Relaxed structures: Pnma YF3(010) on P42/mnm GeO2(110)

2 cells of YF3(010) on 3 of GeO2(110), with [100] along [1-10]; the film is strained by −0.6% and −2.3% in the plane and +1.3% along its normal. The learned potential PET-MAD placed the film on the substrate, for up to three pairs of terminations. DFT then relaxed up to 6 Å on each side of the interface, with the rest of the substrate held and the rest of the film rigid, and the same atoms of each slab alone.

The interface (72 F, 36 Ge, 72 O and 24 Y atoms), relaxed in r2SCAN+rVV10:
204
Lattice="0 6.2219 0 -8.6258 0 0 0 0 53.76" pbc="T T F"
O -5.753 0.003 7.26
O -2.878 0.003 7.26
O -0.003 0.003 7.26
O -7.19 4.259 8.35
O -4.315 4.259 8.35
O -1.44 4.259 8.35
Ge -7.191 6.22 8.335
Ge -4.315 6.22 8.335
Ge -1.44 6.22 8.335
O -7.189 1.957 8.359
O -4.314 1.957 8.359
O -1.438 1.957 8.359
Ge -5.752 3.109 8.645
Ge -2.877 3.109 8.645
Ge -0.002 3.109 8.645
O -5.75 6.217 9.701
O -2.875 6.217 9.701
O 0 6.217 9.701
O -5.751 3.111 10.442
O -2.876 3.111 10.442
O -0.001 3.111 10.442
O -7.189 1.223 11.626
O -4.313 1.223 11.626
O -1.438 1.223 11.626
O -7.188 4.997 11.631
O -4.313 4.997 11.631
O -1.438 4.997 11.631
Ge -5.751 6.221 11.573
Ge -2.876 6.221 11.573
Ge 0 6.221 11.573
Ge -7.188 3.11 11.682
Ge -4.313 3.11 11.682
Ge -1.438 3.11 11.682
O -5.751 3.111 12.838
O -2.875 3.111 12.838
O 0 3.111 12.838
O -5.751 0 13.529
O -2.875 0 13.529
O 0 0 13.529
Ge -7.188 0 14.739
Ge -4.313 0 14.739
Ge -1.438 0 14.739
O -7.188 1.901 14.739
O -4.313 1.901 14.739
O -1.438 1.901 14.739
Ge -5.751 3.111 14.739
Ge -2.875 3.111 14.739
Ge 0 3.111 14.739
O -7.188 4.321 14.739
O -4.313 4.321 14.739
O -1.438 4.321 14.739
O -5.751 0 15.949
O -2.875 0 15.949
O 0 0 15.949
O -5.751 3.111 16.64
O -2.875 3.111 16.64
O 0 3.111 16.64
Ge -5.751 0 17.85
Ge -2.875 0 17.85
Ge 0 0 17.85
O -7.188 1.21 17.85
O -4.313 1.21 17.85
O -1.438 1.21 17.85
Ge -7.188 3.111 17.85
Ge -4.313 3.111 17.85
Ge -1.438 3.111 17.85
O -7.188 5.012 17.85
O -4.313 5.012 17.85
O -1.438 5.012 17.85
O -5.751 3.111 19.06
O -2.875 3.111 19.06
O 0 3.111 19.06
O -5.751 0 19.751
O -2.875 0 19.751
O 0 0 19.751
O -7.186 4.322 20.948
O -4.309 4.327 20.946
Ge -7.196 6.219 20.913
Ge -4.295 6.221 20.933
O -7.187 1.897 20.976
O -4.313 1.897 20.968
O -1.439 1.897 20.982
Ge -5.745 3.116 20.983
Ge -2.88 3.114 21.012
Ge -0.002 3.114 20.973
O -1.444 4.324 20.958
Ge -1.45 6.22 20.97
O -8.619 6.193 22.15
O -5.743 6.204 22.113
O -2.894 6.215 22.193
O -2.888 3.146 22.904
O -8.621 3.159 22.865
O -5.722 3.155 22.874
Ge -5.765 0.033 23.902
Ge -0.004 0.001 24.004
O -7.181 1.205 24.027
O -1.415 1.207 24.041
Ge -2.878 0.048 24.121
O -4.365 1.214 24.108
Ge -7.17 3.132 24.081
O -1.465 5.039 24.143
O -7.148 5.063 24.121
Ge -4.3 3.136 24.212
Ge -1.392 3.119 24.16
O -4.341 5.073 24.222
O -2.789 2.988 25.322
O -8.524 3.137 25.328
O -5.81 3.085 25.318
F -0.03 6.217 25.835
F -2.972 0.294 26.026
F -6.248 0.631 26.541
F -4.124 4.245 26.771
Y -6.811 2.659 27.371
F -0.42 1.812 27.622
Y -2.581 2.876 27.649
F -1.633 4.797 27.559
F -6.423 4.786 27.714
F -4.669 2.029 27.776
Y -4.441 6.004 27.778
Y -8.424 5.864 27.912
F -2.716 0.856 28.796
F -7.007 0.974 28.961
F -8.259 3.911 28.968
F -3.783 4.204 29.121
F -1.771 2.944 29.882
F -6.034 3.024 29.885
F -0.617 6.11 29.934
F -4.939 6.186 29.944
F -6.977 5.226 31.137
Y -2.038 1.145 31.185
Y -6.332 1.199 31.195
F -8.392 2.068 31.192
F -4.054 2.091 31.191
Y -0.383 4.229 31.181
Y -4.692 4.271 31.179
F -2.624 5.203 31.22
F -6.094 3.015 32.475
F -1.781 3.015 32.475
F -4.947 6.125 32.478
F -0.635 6.125 32.478
F -7.098 0.925 33.357
F -2.785 0.925 33.357
F -8.255 4.034 33.357
F -3.942 4.034 33.357
F -4.798 1.851 34.646
F -0.485 1.851 34.646
Y -6.849 2.784 34.647
Y -2.536 2.784 34.647
F -6.242 4.962 34.645
F -1.929 4.962 34.645
Y -8.503 5.893 34.646
Y -4.19 5.893 34.646
F -7.101 0.925 35.937
F -2.788 0.925 35.937
F -8.252 4.036 35.936
F -3.939 4.036 35.936
F -6.098 3.016 36.818
F -1.785 3.016 36.818
F -4.942 6.126 36.818
F -0.629 6.126 36.818
Y -6.347 1.157 38.107
Y -2.034 1.157 38.107
F -8.398 2.089 38.106
F -4.085 2.089 38.106
Y -4.693 4.268 38.108
Y -0.38 4.268 38.108
F -6.955 5.2 38.107
F -2.643 5.2 38.107
F -6.094 3.015 39.397
F -1.781 3.015 39.397
F -4.947 6.125 39.4
F -0.635 6.125 39.4
F -7.098 0.925 40.279
F -2.785 0.925 40.279
F -8.255 4.034 40.279
F -3.942 4.034 40.279
F -4.803 1.85 41.565
F -0.49 1.85 41.565
Y -6.86 2.784 41.577
Y -2.547 2.784 41.577
F -6.235 4.96 41.567
F -1.922 4.96 41.567
Y -8.495 5.894 41.576
Y -4.183 5.894 41.576
F -7.12 0.938 42.88
F -2.807 0.938 42.88
F -8.229 4.052 42.882
F -3.917 4.052 42.882
F -6.051 3.005 43.728
F -1.739 3.005 43.728
F -4.988 6.117 43.728
F -0.675 6.117 43.728
Y -6.274 1.176 45.056
Y -1.961 1.176 45.056
F -8.322 2.098 45.097
F -4.009 2.098 45.097
Y -4.765 4.287 45.057
Y -0.452 4.287 45.057
F -7.029 5.206 45.102
F -2.716 5.206 45.102
F -6.024 2.962 46.338
F -1.711 2.962 46.338
F -5.02 6.071 46.342
F -0.707 6.071 46.342

The strained slab of Pnma YF3(010) alone (72 F and 24 Y atoms), relaxed in r2SCAN+rVV10:
96
Lattice="0 6.2219 0 -8.6258 0 0 0 0 33.6" pbc="T T F"
F -7.212 1 6.861
F -2.9 1 6.861
F -8.21 4.111 6.861
F -3.897 4.111 6.861
F -4.913 1.867 8.092
F -0.6 1.867 8.092
Y -6.964 2.785 8.136
Y -2.651 2.785 8.136
F -6.197 4.978 8.092
F -1.884 4.978 8.092
Y -8.459 5.896 8.136
Y -4.146 5.896 8.136
F -7.183 0.959 9.463
F -2.87 0.959 9.463
F -8.239 4.07 9.463
F -3.926 4.07 9.463
F -6.105 3.026 10.299
F -1.792 3.026 10.299
F -5.004 6.138 10.299
F -0.691 6.138 10.299
Y -6.366 1.186 11.61
Y -2.053 1.186 11.61
F -8.421 2.12 11.616
F -4.108 2.12 11.616
Y -4.744 4.297 11.609
Y -0.431 4.297 11.609
F -7.002 5.231 11.616
F -2.689 5.231 11.616
F -6.128 3.041 12.897
F -1.816 3.041 12.897
F -4.982 6.151 12.9
F -0.669 6.151 12.9
F -7.133 0.951 13.779
F -2.82 0.951 13.779
F -8.289 4.06 13.78
F -3.976 4.06 13.78
F -4.833 1.877 15.068
F -0.52 1.877 15.068
Y -6.883 2.81 15.069
Y -2.57 2.81 15.069
F -6.277 4.988 15.068
F -1.964 4.988 15.068
Y -8.537 5.919 15.069
Y -4.224 5.919 15.069
F -7.135 0.952 16.36
F -2.822 0.952 16.36
F -8.287 4.062 16.358
F -3.974 4.062 16.358
F -6.132 3.042 17.24
F -1.819 3.042 17.24
F -4.977 6.153 17.241
F -0.664 6.153 17.241
Y -6.382 1.184 18.529
Y -2.069 1.184 18.529
F -8.432 2.115 18.529
F -4.119 2.115 18.529
Y -4.727 4.294 18.53
Y -0.414 4.294 18.53
F -6.99 5.226 18.529
F -2.677 5.226 18.529
F -6.128 3.041 19.819
F -1.816 3.041 19.819
F -4.982 6.151 19.822
F -0.669 6.151 19.822
F -7.133 0.951 20.701
F -2.82 0.951 20.701
F -8.289 4.06 20.702
F -3.976 4.06 20.702
F -4.838 1.877 21.987
F -0.525 1.877 21.987
Y -6.895 2.81 21.999
Y -2.582 2.81 21.999
F -6.27 4.986 21.989
F -1.957 4.986 21.989
Y -8.53 5.92 21.998
Y -4.217 5.92 21.998
F -7.154 0.965 23.302
F -2.842 0.965 23.302
F -8.264 4.079 23.304
F -3.951 4.079 23.304
F -6.086 3.032 24.151
F -1.773 3.032 24.151
F -5.022 6.144 24.15
F -0.71 6.144 24.15
Y -6.309 1.202 25.478
Y -1.996 1.202 25.478
F -8.356 2.124 25.52
F -4.043 2.124 25.52
Y -4.8 4.313 25.479
Y -0.487 4.313 25.479
F -7.063 5.233 25.524
F -2.75 5.233 25.524
F -6.058 2.989 26.761
F -1.745 2.989 26.761
F -5.054 6.098 26.765
F -0.741 6.098 26.765
